Relaxed structures: NaSr2SiI

Shear strain was applied to NaSr2SiI between [100] and [001]. The strain is the decrease of the right angle between them, in hundredths of a radian. Indices refer to the conventional cell of the ordered crystal (P4mm). Only the atoms relaxed in the strained cells.

NaSr2SiI (P4mm), relaxed in vdW-DF-C09 (SIESTA):
{"group": "P4mm", "cell": {"a": 6.008, "c": 5.555}, "sites": [["I", "1a", 0, 0, 0.0908], ["Na", "1b", 0.5, 0.5, 0.2138], ["Si", "1b", 0.5, 0.5, 0.7016], ["Sr", "2c", 0, 0.5, 0.7734]]}

NaSr2SiI (P4mm), +2.25% shear strain between [100] and [001], relaxed in PBEsol (GPAW):
{"group": "Pm", "cell": {"a": 5.683, "b": 6.079, "c": 6.079, "beta": 91.29}, "sites": [["I", "1a", 0.0537, 0, 0.0043], ["Na", "1b", 0.2272, 0.5, 0.5019], ["Si", "1b", 0.7156, 0.5, 0.4973], ["Sr", "1a", 0.7779, 0, 0.4982], ["Sr", "1b", 0.7788, 0.5, 0.9984]]}

NaSr2SiI (P4mm), +2.25% shear strain between [100] and [001], relaxed in vdW-DF-C09 (SIESTA):
{"group": "Pm", "cell": {"a": 5.556, "b": 6.008, "c": 6.008, "beta": 91.29}, "sites": [["I", "1a", 0.0907, 0, 0.004], ["Na", "1b", 0.2139, 0.5, 0.5039], ["Si", "1b", 0.7016, 0.5, 0.4965], ["Sr", "1a", 0.7728, 0, 0.4976], ["Sr", "1b", 0.7741, 0.5, 0.998]]}

NaSr2SiI (P4mm), +4.5% shear strain between [100] and [001], relaxed in PBEsol (GPAW):
{"group": "Pm", "cell": {"a": 5.684, "b": 6.079, "c": 6.08, "beta": 92.58}, "sites": [["I", "1a", 0.0538, 0, 0.0087], ["Na", "1b", 0.2271, 0.5, 0.5041], ["Si", "1b", 0.7153, 0.5, 0.4944], ["Sr", "1a", 0.7767, 0, 0.4961], ["Sr", "1b", 0.7802, 0.5, 0.9967]]}

NaSr2SiI (P4mm), +4.5% shear strain between [100] and [001], relaxed in vdW-DF-C09 (SIESTA):
{"group": "Pm", "cell": {"a": 5.557, "b": 6.008, "c": 6.009, "beta": 92.58}, "sites": [["I", "1a", 0.0912, 0, 0.0072], ["Na", "1b", 0.2135, 0.5, 0.5102], ["Si", "1b", 0.7006, 0.5, 0.4924], ["Sr", "1a", 0.7707, 0, 0.4944], ["Sr", "1b", 0.7772, 0.5, 0.9958]]}

NaSr2SiI (P4mm), +6.75% shear strain between [100] and [001], relaxed in PBEsol (GPAW):
{"group": "Pm", "cell": {"a": 5.686, "b": 6.079, "c": 6.082, "beta": 93.87}, "sites": [["I", "1a", 0.0539, 0, 0.0129], ["Na", "1b", 0.2271, 0.5, 0.5067], ["Si", "1b", 0.7147, 0.5, 0.4914], ["Sr", "1a", 0.7748, 0, 0.4938], ["Sr", "1b", 0.7826, 0.5, 0.9951]]}

NaSr2SiI (P4mm), +6.75% shear strain between [100] and [001], relaxed in r2SCAN (GPAW):
{"group": "Pm", "cell": {"a": 5.744, "b": 6.154, "c": 6.157, "beta": 93.87}, "sites": [["I", "1a", 0.0544, 0, 0.0138], ["Na", "1b", 0.2278, 0.5, 0.504], ["Si", "1b", 0.7142, 0.5, 0.492], ["Sr", "1a", 0.7755, 0, 0.4947], ["Sr", "1b", 0.7812, 0.5, 0.9954]]}

NaSr2SiI (P4mm), +6.75% shear strain between [100] and [001], relaxed in vdW-DF-C09 (SIESTA):
{"group": "Pm", "cell": {"a": 5.558, "b": 6.008, "c": 6.011, "beta": 93.87}, "sites": [["I", "1a", 0.0915, 0, 0.0111], ["Na", "1b", 0.2135, 0.5, 0.5149], ["Si", "1b", 0.6996, 0.5, 0.4886], ["Sr", "1a", 0.7671, 0, 0.4914], ["Sr", "1b", 0.7815, 0.5, 0.994]]}
